Crystal record: WRh4Al3 (I4/mmm)

This crystal was built from WRu4Al3 (I4/mmm; itself a constructed crystal) by replacing Ru by Rh.

Method
Structure relaxed by r2SCAN in our DFT code. Also run on that structure: the hybrid HSE06 (our DFT code). Relaxed separately: PBEsol (our DFT code) and the machine-learned potential PET-OMat-S.

Computing times, on virtual CPUs of a shared AMD EPYC server
Method | k-points | One run
r2SCAN (our DFT code) | 9×9×9 | 47 s on 1 CPU
r2SCAN (GPAW) | 9×9×9 | not given
PBEsol (our DFT code) | 9×9×9 | 30 s on 1 CPU
r2SCAN-L (VASP) | 9×9×9 | not given
TPSS (VASP) | 9×9×9 | not given
HSE06 (our DFT code) | 7×7×7 | 33 s on 6 CPUs
PET-OMat-S | n/a | under 1 s on 1 CPU
One run is the wall time to compute the 8-atom cell from scratch, at fixed geometry with those k-points, plus any analysis of its bands, orbitals and charges, which differs between methods.

A machine-learned potential finds that this structure, once disturbed, distorts and gains at least 25 meV per atom. HSE06 tends to make a metal's bands too wide and its moments too large, so a GGA is often nearer to measurement. The density of states is a broadened average over interpolated bands, and can be 20% or more from the value at the Fermi level itself.

Properties
Property | r2SCAN | HSE06 | PBEsol | PET-OMat-S
Formation energy (eV/atom) | −0.711 | n/a | −0.662 | −0.667
Volume per atom (Å³) | 13.97 | n/a | 13.84 | 14.23
Density of states at E_F (states/eV per atom) | 0.81 | 0.55 | 0.88 | n/a
Highest phonon at Γ (cm⁻¹) | n/a | n/a | 358 | 348

It has no band gap in r2SCAN, and the states at the Fermi level are mainly Rh d and W d. It has none in HSE06 either.

Stability
At 0 K, PBEsol finds it unstable against strain.

Structure
The crystal is tetragonal (I4/mmm). Its primitive cell in fractional coordinates:
a, b, c = 4.391, 4.391, 6.573 Å; α, β, γ = 109.51°, 70.49°, 90°
Al 0.5 0.5 0
Al 0.2516 0.7484 0.4969
Al 0.7484 0.2516 0.5031
Rh 0.6246 0.8754 0.7508
Rh 0.3754 0.1246 0.2492
Rh 0.1246 0.3754 0.7508
Rh 0.8754 0.6246 0.2492
W 0 0 0